Relaxed structures from a DFT study of interstitial H in amorphous In-Ga oxide (In:Ga = 1:2)

They can include metastable forms and reference structures, such as a clean host or a free molecule. Learned potentials proposed many of the starting structures, and made any amorphous part.

A periodic cell (Ga48HIn24O108, charge -1), relaxed in HSE06:
181
Lattice="13.0655 0 0 0 13.0655 0 0 0 13.0655" pbc="T T T"
O 3.489 10.653 0.023
O 4.316 7.701 0.111
O 7.364 8.927 0.255
Ga 1.83 10.049 0.403
O 7.507 4.126 0.522
O 12.23 8.139 0.528
Ga 7.562 2.291 0.622
O 3.84 2.606 0.674
O 1.242 0.742 0.881
O 9.351 1.988 0.942
O 11.716 5.306 0.99
O 2.945 5.653 1.059
Ga 0.588 5.15 1.155
O 11.294 11.06 1.299
In 3.331 0.456 1.368
O 6.628 6.59 1.371
O 1.846 8.502 1.424
O 7.861 12.182 1.446
Ga 12.808 12.348 1.384
Ga 3.221 3.951 1.738
O 11.766 2.51 1.79
Ga 3.303 7.378 1.751
O 1.292 11.265 1.78
O 1.398 3.676 1.861
Ga 7.57 5.191 2.031
Ga 9.524 11.339 2.042
Ga 7.296 8.531 2.087
O 5.676 9.517 2.073
O 6.624 1.793 2.198
Ga 12.942 8.035 2.253
O 4.956 12.442 2.405
Ga 10.386 1.534 2.461
O 8.957 9.668 2.469
O 0.626 6.38 2.569
In 0.573 2.009 2.704
Ga 10.956 5.67 2.698
Ga 6.722 13.028 2.677
O 9.229 5.181 2.804
O 11.156 7.5 2.945
O 12.725 0.098 3.035
O 10.029 12.838 2.977
O 2.604 1.107 3.216
Ga 4.843 10.699 3.151
O 4.17 3.68 3.32
O 4.161 7.055 3.252
Ga 5.891 2.933 3.51
O 7.978 7.571 3.501
O 0.173 9.295 3.539
Ga 1.555 10.538 3.453
O 6.898 4.432 3.6
Ga 9.678 8.37 3.779
O 3.253 10.218 3.932
O 11.846 4.735 3.994
O 10.091 2.091 4.221
O 7.56 12.744 4.254
In 0.558 5.809 4.594
O 12.787 2.103 4.705
O 1.655 4.102 4.744
In 8.307 5.674 4.756
O 5.603 10.901 4.788
Ga 13.048 0.172 4.878
O 5.515 1.733 4.865
O 10.291 9.765 4.897
O 0.854 11.446 4.941
In 9.528 0.241 4.997
In 3.453 0.852 5.044
Ga 3.435 4.109 5.01
Ga 3.917 7.047 5.009
Ga 11.191 3.38 5.078
In 12.216 10.262 5.112
O 2.089 7.149 5.311
O 9.729 7.095 5.326
Ga 7.077 11.547 5.644
O 9.557 4.272 5.818
O 4.452 5.397 5.8
O 11.581 12.481 5.827
O 1.437 0.656 5.989
O 4.85 8.277 5.994
O 7.474 9.656 6.104
O 3.271 2.669 6.207
O 6.985 6.373 6.235
In 4.161 10.231 6.155
O 12.588 6.43 6.268
O 8.895 11.87 6.347
O 3.769 12.351 6.333
In 0.985 2.744 6.43
Ga 6.433 1.634 6.493
O 8.359 1.547 6.558
Ga 6.583 8.126 6.596
Ga 10.797 6.776 6.733
O 12.07 3.506 6.8
O 12.827 9.246 6.779
In 9.359 9.826 6.8
O 6.825 3.573 6.888
O 6.484 12.759 6.99
Ga 8.677 3.334 7.09
In 1.405 7.972 7.056
Ga 5.886 5.174 7.197
In 1.839 11.968 7.238
O 2.443 9.857 7.354
O 1.491 4.662 7.508
O 10.356 8.256 7.784
Ga 11.576 12.345 7.754
O 5.187 1.54 7.894
Ga 12.829 5.278 7.89
Ga 3.845 2.717 8.014
O 4.955 10.729 8.118
Ga 4.779 12.671 8.1
In 8.432 13.032 8.105
O 10.997 5.638 8.171
O 10.696 10.745 8.194
O 10.536 0.653 8.285
O 3.103 7.292 8.321
Ga 11.836 9.249 8.296
O 0.138 11.835 8.342
O 0.44 1.808 8.406
O 4.383 4.486 8.374
O 6.839 8.315 8.412
Ga 2.73 5.504 8.599
O 2.899 0.074 8.696
In 11.578 2.506 8.65
O 9.583 3.26 8.718
O 0.393 6.96 8.663
H 2.608 2.692 8.91
O 6.568 5.683 8.9
O 8.141 11.234 9.095
In 3.212 9.059 9.495
In 6.453 10.113 9.495
Ga 1.696 1.153 9.58
O 7.712 1.221 9.61
Ga 7.585 7.138 9.648
O 12.484 4.256 9.668
O 12.676 9.28 9.891
O 5.36 12.691 9.944
Ga 10.829 5.514 10.02
O 9.13 6.264 10.123
Ga 8.853 2.516 10.249
In 5.715 4.454 10.296
O 2.252 5.032 10.294
O 2.393 10.787 10.267
Ga 0.304 7.615 10.376
In 9.627 10.607 10.39
In 0.345 11.23 10.44
O 8.16 8.924 10.534
Ga 6.191 1.108 10.632
O 11.344 11.797 10.63
O 4.976 2.507 10.71
O 4.878 9.487 10.717
O 0.822 0.152 10.868
O 7.579 3.622 10.943
Ga 0.785 4.039 11.024
O 2.03 2.398 11.113
O 11.888 6.735 11.07
O 1.983 7.914 11.052
O 10.267 1.749 11.181
In 4.009 11.685 11.255
O 6.946 6.678 11.496
O 10.373 4.48 11.626
Ga 10.645 0.011 11.733
O 4.688 5.257 11.913
In 8.473 5.253 11.936
O 9.084 12.099 11.931
Ga 3.658 2.17 11.958
In 2.793 6.223 11.982
O 10.257 9.424 12.03
O 12.845 2.849 12.092
O 6.089 11.346 12.145
Ga 8.691 8.371 12.224
Ga 0.512 1.197 12.329
O 3.752 0.37 12.383
O 6.943 1.067 12.409
O 0.892 5.356 12.431
O 0.3 10.472 12.486
Ga 7.465 12.332 12.719
Ga 11.304 6.681 12.82
In 10.989 2.995 12.944
Ga 5.715 6.492 12.859
O 11.96 0.29 13.017
O 9.475 6.864 12.983
In 5.351 9.591 12.975
Ga 11.702 9.837 13.031

A periodic cell (Ga48HIn24O108, charge -1), relaxed in r2SCAN:
181
Lattice="13.0655 0 0 0 13.0655 0 0 0 13.0655" pbc="T T T"
Ga 11.73 9.843 -0.001
O 4.277 7.665 0.131
O 3.539 10.689 0.092
O 7.378 8.905 0.252
O 12.202 8.123 0.524
Ga 1.869 10.091 0.451
Ga 7.573 2.286 0.603
O 7.507 4.128 0.572
O 3.997 2.575 0.811
O 1.226 0.73 0.886
O 9.382 1.981 0.886
O 11.738 5.294 1.058
O 2.806 5.658 1.075
Ga 0.651 5.22 1.194
O 11.326 11.094 1.324
In 3.332 0.42 1.409
O 6.622 6.579 1.396
O 7.881 12.165 1.396
Ga 12.842 12.373 1.42
O 1.839 8.539 1.456
Ga 3.236 3.943 1.742
O 11.793 2.511 1.776
O 1.401 3.647 1.766
Ga 3.266 7.387 1.779
O 1.371 11.331 1.833
O 5.656 9.467 2.048
Ga 7.555 5.179 2.092
Ga 7.292 8.499 2.084
Ga 9.532 11.34 2.06
O 6.673 1.777 2.201
Ga 12.866 8.064 2.276
Ga 10.391 1.54 2.442
O 4.96 12.413 2.407
O 8.964 9.661 2.457
O 0.614 6.437 2.607
Ga 6.732 13.006 2.643
Ga 10.955 5.687 2.735
In 0.587 2.057 2.759
O 9.228 5.188 2.849
O 11.127 7.521 3.004
O 10.025 12.85 2.98
O 12.721 0.134 3.077
Ga 4.835 10.661 3.127
O 2.573 1.126 3.234
O 4.164 6.947 3.233
O 4.196 3.706 3.32
Ga 5.897 2.904 3.506
O 7.957 7.578 3.536
O 0.098 9.384 3.506
Ga 1.564 10.52 3.479
O 6.9 4.409 3.658
Ga 9.644 8.41 3.837
O 3.257 10.132 3.932
O 11.838 4.751 4.045
O 10.096 2.108 4.204
O 7.554 12.714 4.22
In 0.568 5.818 4.613
O 1.664 4.09 4.655
O 5.637 10.808 4.746
O 5.486 1.682 4.839
O 12.773 2.166 4.755
In 8.334 5.686 4.809
Ga 13.018 0.248 4.934
O 10.22 9.84 4.925
In 9.503 0.273 5.014
Ga 3.446 4.121 4.984
Ga 3.924 7.029 4.998
O 0.875 11.476 4.967
In 3.434 0.845 5.066
Ga 11.177 3.389 5.117
In 12.144 10.37 5.094
O 2.097 7.179 5.26
O 9.694 7.18 5.411
Ga 7.066 11.522 5.613
O 9.535 4.224 5.839
O 4.428 5.398 5.838
O 11.589 12.552 5.903
O 4.893 8.217 5.985
O 1.42 0.695 6.053
In 4.202 10.153 6.138
O 3.29 2.699 6.177
O 7.473 9.637 6.157
O 3.735 12.244 6.239
O 6.995 6.321 6.294
O 12.584 6.516 6.259
O 8.835 11.887 6.323
O 8.252 1.543 6.521
Ga 6.325 1.6 6.511
In 1.043 2.81 6.462
Ga 6.618 8.086 6.632
O 12.839 9.26 6.682
Ga 10.841 7.01 6.789
O 6.705 3.531 6.924
O 12.102 3.521 6.886
In 9.341 9.909 6.908
In 1.363 7.894 7.046
In 1.752 11.757 7.049
O 6.391 12.706 6.98
Ga 8.566 3.319 7.076
Ga 5.808 5.156 7.227
O 2.457 9.736 7.33
O 1.445 4.811 7.375
Ga 12.746 5.293 7.83
O 5.023 1.457 7.883
O 10.496 8.46 7.876
Ga 11.677 12.616 7.926
Ga 3.737 2.7 8.047
O 10.928 5.732 8.122
Ga 4.664 12.577 8.074
In 8.329 13.004 8.094
O 4.89 10.632 8.168
O 10.669 10.957 8.243
O 10.287 0.701 8.305
O 3.111 7.241 8.329
Ga 12.003 9.634 8.255
O 0.103 11.503 8.304
O 12.858 1.074 8.394
O 4.272 4.43 8.451
O 6.78 8.286 8.459
Ga 2.643 5.484 8.621
O 2.775 12.834 8.586
O 2.045 2.536 8.667
In 11.4 2.52 8.7
O 9.445 3.353 8.725
O 0.398 6.915 8.693
O 6.493 5.649 8.917
O 8.124 11.159 9.042
Ga 1.473 0.897 9.191
In 3.253 9.062 9.434
O 7.596 1.227 9.591
O 12.363 4.286 9.618
In 6.445 10.094 9.579
Ga 7.508 7.116 9.695
O 12.665 9.357 9.932
O 5.278 12.67 9.922
Ga 10.77 5.623 9.964
O 9.049 6.214 10.14
Ga 8.752 2.5 10.221
O 2.152 4.984 10.331
In 9.715 10.649 10.304
In 5.688 4.458 10.371
Ga 0.271 7.687 10.35
O 2.409 10.718 10.379
In 0.416 11.268 10.507
Ga 6.1 1.08 10.646
O 8.174 8.886 10.553
O 11.445 11.942 10.586
O 4.921 2.501 10.722
O 4.876 9.391 10.764
O 1.084 0.255 10.881
O 7.573 3.61 11.041
Ga 0.567 4.295 11.005
O 11.838 6.813 11.016
O 1.961 7.933 11.033
O 10.293 1.866 11.1
In 3.987 11.705 11.296
O 6.83 6.546 11.483
H 2.279 2.73 11.631
Ga 10.641 0.105 11.675
O 10.497 4.656 11.752
O 9.089 12.184 11.794
O 12.966 2.847 11.957
O 4.589 5.174 12.014
In 8.48 5.265 12.004
In 2.748 6.259 11.986
O 10.275 9.554 12.028
O 6.149 11.3 12.049
Ga 3.673 2.227 12.081
Ga 8.766 8.45 12.246
Ga 0.496 1.165 12.341
O 3.796 0.4 12.426
O 6.923 1.054 12.402
O 0.737 5.52 12.438
O 0.321 10.557 12.565
Ga 7.491 12.324 12.665
Ga 11.316 6.578 12.787
In 11.06 3.038 12.94
Ga 5.664 6.429 12.908
In 5.365 9.55 12.943
O 11.948 0.355 12.986
O 9.489 6.915 12.995

A periodic cell (Ga48HIn24O108, charge -1), relaxed in HSE06:
181
Lattice="13.0655 0 0 0 13.0655 0 0 0 13.0655" pbc="T T T"
O 4.292 7.677 0.135
O 3.525 10.663 0.075
O 7.372 8.895 0.249
Ga 1.854 10.082 0.442
O 12.188 8.136 0.531
Ga 7.582 2.283 0.615
O 7.535 4.122 0.565
O 3.971 2.586 0.81
O 1.235 0.739 0.889
O 9.384 1.981 0.906
O 11.736 5.319 1.063
O 2.823 5.659 1.071
Ga 0.633 5.215 1.207
O 11.311 11.1 1.307
In 3.344 0.453 1.422
O 6.62 6.569 1.39
O 1.836 8.534 1.446
O 7.883 12.179 1.406
Ga 12.828 12.37 1.419
O 11.793 2.497 1.755
O 1.398 3.666 1.811
Ga 3.228 3.954 1.754
Ga 3.269 7.39 1.767
O 1.337 11.316 1.817
Ga 7.56 5.178 2.08
Ga 7.295 8.515 2.086
O 5.673 9.495 2.053
Ga 9.53 11.349 2.06
O 6.665 1.781 2.204
Ga 12.873 8.069 2.273
Ga 10.397 1.54 2.449
O 4.961 12.422 2.416
O 8.962 9.674 2.463
O 0.612 6.441 2.612
Ga 6.73 13.011 2.649
In 0.584 2.04 2.735
Ga 10.954 5.7 2.74
O 9.226 5.215 2.85
O 11.132 7.53 3.001
O 10.025 12.851 2.989
O 12.723 0.132 3.073
Ga 4.84 10.672 3.14
O 2.577 1.124 3.241
O 4.137 6.978 3.242
O 4.198 3.719 3.324
Ga 5.896 2.91 3.511
O 7.961 7.592 3.531
O 0.111 9.383 3.506
Ga 1.563 10.534 3.471
O 6.913 4.404 3.644
Ga 9.648 8.411 3.827
O 3.254 10.162 3.923
O 11.838 4.764 4.044
O 10.117 2.096 4.213
O 7.55 12.717 4.226
In 0.569 5.836 4.615
O 12.791 2.173 4.73
O 1.671 4.127 4.687
O 5.479 1.696 4.845
In 8.335 5.69 4.802
O 5.637 10.807 4.763
Ga 13.012 0.255 4.933
O 10.251 9.833 4.916
In 9.493 0.273 5.013
Ga 3.452 4.133 4.988
Ga 3.923 7.042 5.007
O 0.869 11.48 4.964
In 3.424 0.848 5.074
Ga 11.183 3.396 5.106
In 12.17 10.349 5.097
O 2.1 7.176 5.292
O 9.699 7.171 5.398
Ga 7.061 11.532 5.625
O 9.528 4.218 5.828
O 4.435 5.407 5.839
O 11.59 12.554 5.901
O 4.897 8.231 5.987
O 1.409 0.701 6.052
O 3.285 2.702 6.164
O 7.485 9.644 6.176
In 4.21 10.165 6.159
O 3.725 12.252 6.234
O 6.997 6.322 6.284
O 12.583 6.51 6.257
O 8.835 11.891 6.324
In 1.046 2.822 6.438
O 8.249 1.542 6.518
Ga 6.323 1.601 6.512
Ga 6.624 8.088 6.621
O 12.861 9.267 6.692
Ga 10.842 6.997 6.779
O 6.711 3.531 6.931
O 12.107 3.511 6.868
In 9.367 9.914 6.869
In 1.75 11.752 7.046
O 6.398 12.724 6.982
Ga 8.569 3.313 7.067
In 1.382 7.91 7.063
Ga 5.817 5.156 7.225
O 2.474 9.744 7.342
O 1.441 4.8 7.397
Ga 12.753 5.301 7.829
O 10.504 8.465 7.836
O 5.009 1.462 7.873
Ga 11.669 12.609 7.917
Ga 3.724 2.706 8.031
O 10.94 5.735 8.125
O 4.923 10.665 8.149
Ga 4.656 12.589 8.085
In 8.328 13.004 8.096
O 10.659 10.946 8.245
O 10.283 0.693 8.305
Ga 11.998 9.631 8.253
O 0.099 11.505 8.3
O 12.839 1.064 8.406
O 3.099 7.246 8.366
O 6.79 8.266 8.448
O 4.263 4.427 8.451
O 2.04 2.516 8.646
Ga 2.638 5.481 8.634
O 2.76 12.824 8.573
In 11.403 2.518 8.659
O 9.454 3.329 8.714
O 0.406 6.917 8.686
O 6.478 5.648 8.921
O 8.104 11.195 9.091
Ga 1.461 0.887 9.179
In 3.235 9.041 9.49
In 6.448 10.067 9.534
O 7.596 1.225 9.593
O 12.35 4.271 9.617
Ga 7.515 7.101 9.693
O 12.682 9.346 9.916
O 5.243 12.701 9.941
Ga 10.777 5.606 9.968
O 9.057 6.197 10.127
Ga 8.757 2.492 10.218
O 2.132 4.973 10.337
Ga 0.271 7.677 10.345
In 9.697 10.654 10.312
In 5.692 4.452 10.37
O 2.413 10.717 10.388
O 8.171 8.878 10.54
In 0.415 11.26 10.499
O 11.436 11.915 10.597
Ga 6.107 1.084 10.653
O 4.89 9.414 10.749
O 4.937 2.509 10.752
O 1.075 0.246 10.871
O 7.579 3.618 11.016
Ga 0.547 4.285 11.01
O 11.857 6.783 11.026
O 1.957 7.902 11.043
O 10.268 1.839 11.129
In 3.992 11.703 11.311
O 6.855 6.548 11.486
H 2.272 2.699 11.615
Ga 10.643 0.083 11.682
O 10.489 4.628 11.753
O 9.094 12.165 11.826
O 12.961 2.83 11.957
O 4.6 5.21 11.984
In 8.489 5.255 11.99
In 2.74 6.229 11.99
O 10.267 9.54 12.014
Ga 3.671 2.211 12.082
O 6.124 11.322 12.095
Ga 8.752 8.442 12.233
Ga 0.507 1.153 12.337
O 3.788 0.392 12.45
O 6.939 1.059 12.405
O 0.749 5.488 12.454
O 0.314 10.532 12.544
Ga 7.489 12.328 12.676
Ga 11.314 6.595 12.796
In 11.05 3.007 12.923
Ga 5.674 6.449 12.896
O 11.965 0.332 12.979
O 9.489 6.91 12.966
In 5.364 9.563 12.953
Ga 11.716 9.849 13.051
